Relaxed structures: R-3m Ge4As2Te7(0001) on I-42d SiO2(110)

5 cells of Ge4As2Te7(0001) on 3 of SiO2(110), with [10-10] along [001]; the film is strained by +1.7% and +0.1% in the plane and −0.5% along its normal. The learned potential PET-MAD placed the film on the substrate, for up to three pairs of terminations. DFT then relaxed up to 6 Å on each side of the interface, with the rest of the substrate held and the rest of the film rigid, and the same atoms of each slab alone.

The interface (10 As, 20 Ge, 66 O, 33 Si and 35 Te atoms), relaxed in r2SCAN+rVV10:
164
Lattice="-5.2997 5.0174 0 -4.4754 -10.0349 0 0 0 56" pbc="T T F"
O -3.749 -7.956 7.545
O -4.024 -2.938 7.545
O -4.299 2.079 7.545
Si -7.87 -2.54 8.4
Si -2.845 -2.54 8.4
Si -3.119 2.477 8.4
O -7.005 -6.091 8.679
O -7.28 -1.074 8.679
O -2.255 -1.074 8.679
O -7.041 -3.53 9.367
O -2.016 -3.53 9.367
O -2.291 1.488 9.367
Si -7.246 -5.047 9.89
Si -7.521 -0.03 9.89
Si -2.496 -0.03 9.89
O -8.75 -5.293 10.421
O -3.725 -5.293 10.421
O -4 -0.275 10.421
O -6.236 -5.298 11.117
O -6.51 -0.281 11.117
O -1.485 -0.281 11.117
Si -9.764 -5.018 11.643
Si -4.739 -5.018 11.643
Si -5.013 0 11.643
O -4.287 -8.507 12.131
O -4.562 -3.489 12.131
O -4.837 1.528 12.131
O -4.425 -6.001 12.882
O -4.7 -0.984 12.882
O -4.975 4.034 12.882
Si -4.613 -7.526 13.373
Si -4.888 -2.509 13.373
Si -5.162 2.509 13.373
O -6.125 -7.797 13.864
O -6.4 -2.779 13.864
O -1.375 -2.779 13.864
O -3.613 -7.797 14.61
O -3.888 -2.779 14.61
O -4.162 2.238 14.61
Si -7.4 -2.509 15.101
Si -2.375 -2.509 15.101
Si -2.65 2.509 15.101
O -6.938 -6.001 15.591
O -7.213 -0.984 15.591
O -2.188 -0.984 15.591
O -7.075 -3.492 16.337
O -2.05 -3.492 16.337
O -2.325 1.525 16.337
Si -7.263 -5.017 16.828
Si -2.238 -5.017 16.828
Si -2.513 0 16.828
O -8.775 -5.288 17.319
O -3.75 -5.288 17.319
O -4.025 -0.271 17.319
O -6.263 -5.288 18.064
O -6.537 -0.271 18.064
O -1.512 -0.271 18.064
Si -4.75 -5.017 18.555
Si -5.025 0 18.555
Si 0 0 18.555
O -4.288 -8.51 19.046
O -4.563 -3.492 19.046
O -4.837 1.525 19.046
O -4.425 -6.001 19.792
O -4.7 -0.984 19.792
O -4.975 4.034 19.792
Si -4.613 -7.526 20.282
Si -4.888 -2.509 20.282
Si -5.162 2.509 20.282
O -6.128 -7.902 20.688
O -6.407 -2.761 20.781
O -1.369 -2.686 20.837
O -3.639 -7.806 21.525
O -3.901 -2.837 21.505
O -4.118 2.272 21.519
Si -7.044 -7.574 21.971
Si -7.424 -2.556 22.019
Si -2.427 -2.498 22.05
O -6.623 -6.06 22.388
O -7.274 -1.051 22.57
O -2.453 -0.998 22.639
O -7.153 -3.611 23.2
O -2.049 -3.524 23.22
O -2.195 1.502 23.222
Si -7.055 -5.15 23.656
Si -7.415 -0.008 23.781
Si -2.316 0.027 23.877
O -8.444 -5.79 24.115
O -3.477 -5.28 24.613
O -1.09 -0.423 24.807
O -6.173 -0.194 24.781
O -6.009 -5.198 24.892
O -3.574 0.105 24.894
Si -4.662 -4.347 25.218
O -4.593 -2.811 25.229
O -5.192 2.216 25.248
Si -5.021 3.856 25.267
Si -4.974 0.635 25.433
O -4.584 4.316 26.728
Te -7.37 -7.136 27.852
Te -4.477 -4.291 27.894
Te -8.633 -3.19 27.854
Te -5.508 -0.08 27.868
Te -1.64 -1.159 27.971
As -5.708 -8.716 29.355
As -3.075 -5.993 29.391
As -6.981 -4.733 29.417
As -5.217 2.335 29.443
As -3.785 -1.581 29.495
Te -5.023 -6.54 31.24
Te -9.05 -5.529 31.299
Te -2.167 -3.486 31.295
Te -6.274 -2.535 31.345
Te -3.358 0.512 31.262
Ge -7.442 -7.036 32.977
Ge -4.592 -4.025 32.977
Ge -8.667 -3.022 32.977
Ge -1.742 -1.015 32.977
Ge -5.817 -0.011 32.977
Te -5.549 -8.87 34.745
Te -2.699 -5.86 34.745
Te -6.774 -4.856 34.745
Te -3.924 -1.846 34.745
Te -5.149 2.168 34.745
Ge -5.132 -6.376 36.474
Ge -9.207 -5.373 36.474
Ge -2.282 -3.366 36.474
Ge -6.357 -2.362 36.474
Ge -3.507 0.648 36.474
Te -7.31 -7.209 38.206
Te -4.46 -4.199 38.206
Te -8.535 -3.195 38.206
Te -1.61 -1.188 38.206
Te -5.685 -0.185 38.206
Ge -5.676 -8.723 39.98
Ge -2.825 -5.712 39.98
Ge -6.9 -4.709 39.98
Ge -4.05 -1.698 39.98
Ge -5.275 2.316 39.98
Te -5.008 -6.531 41.664
Te -9.082 -5.527 41.664
Te -2.157 -3.52 41.664
Te -6.232 -2.517 41.664
Te -3.382 0.493 41.664
Ge -7.453 -7.04 43.467
Ge -4.603 -4.03 43.467
Ge -8.678 -3.026 43.467
Ge -1.753 -1.019 43.467
Ge -5.828 -0.016 43.467
Te -5.586 -8.834 45.102
Te -2.736 -5.824 45.102
Te -6.811 -4.82 45.102
Te -3.961 -1.81 45.102
Te -5.186 2.204 45.102
As -5.225 -6.312 46.963
As -9.3 -5.308 46.963
As -2.375 -3.301 46.963
As -6.45 -2.298 46.963
As -3.6 0.713 46.963
Te -7.37 -7.145 48.484
Te -4.52 -4.134 48.484
Te -8.595 -3.131 48.484
Te -1.67 -1.124 48.484
Te -5.745 -0.12 48.484

The strained slab of R-3m Ge4As2Te7(0001) alone (10 As, 20 Ge and 35 Te atoms), relaxed in r2SCAN+rVV10:
65
Lattice="-5.2997 5.0174 0 -4.4754 -10.0349 0 0 0 33.6" pbc="T T F"
Te -7.257 -7.271 6.521
Te -4.406 -4.261 6.52
Te -8.481 -3.257 6.521
Te -1.558 -1.25 6.52
Te -5.632 -0.246 6.521
As -5.618 -8.765 8.027
As -2.767 -5.756 8.026
As -6.842 -4.752 8.027
As -3.993 -1.742 8.025
As -5.218 2.274 8.026
Te -4.957 -6.596 9.88
Te -9.032 -5.592 9.879
Te -2.107 -3.585 9.879
Te -6.182 -2.582 9.88
Te -3.332 0.429 9.879
Ge -7.394 -7.102 11.559
Ge -4.544 -4.092 11.559
Ge -8.619 -3.088 11.559
Ge -1.694 -1.081 11.559
Ge -5.769 -0.078 11.559
Te -5.501 -8.937 13.327
Te -2.651 -5.926 13.327
Te -6.726 -4.923 13.327
Te -3.876 -1.912 13.327
Te -5.101 2.102 13.327
Ge -5.084 -6.442 15.056
Ge -9.159 -5.439 15.056
Ge -2.234 -3.432 15.056
Ge -6.309 -2.428 15.056
Ge -3.459 0.582 15.056
Te -7.262 -7.276 16.788
Te -4.412 -4.265 16.788
Te -8.487 -3.262 16.788
Te -1.562 -1.255 16.788
Te -5.637 -0.251 16.788
Ge -5.628 -8.789 18.562
Ge -2.777 -5.779 18.562
Ge -6.852 -4.775 18.562
Ge -4.002 -1.765 18.562
Ge -5.227 2.249 18.562
Te -4.959 -6.597 20.247
Te -9.034 -5.594 20.247
Te -2.109 -3.587 20.247
Te -6.184 -2.583 20.247
Te -3.334 0.427 20.247
Ge -7.405 -7.107 22.049
Ge -4.555 -4.096 22.049
Ge -8.63 -3.093 22.049
Ge -1.705 -1.086 22.049
Ge -5.78 -0.082 22.049
Te -5.538 -8.901 23.684
Te -2.688 -5.89 23.684
Te -6.763 -4.887 23.684
Te -3.913 -1.876 23.684
Te -5.138 2.138 23.684
As -5.177 -6.378 25.546
As -9.252 -5.375 25.546
As -2.327 -3.368 25.546
As -6.402 -2.364 25.546
As -3.552 0.646 25.546
Te -7.322 -7.211 27.067
Te -4.472 -4.201 27.067
Te -8.547 -3.197 27.067
Te -1.622 -1.19 27.067
Te -5.697 -0.187 27.067
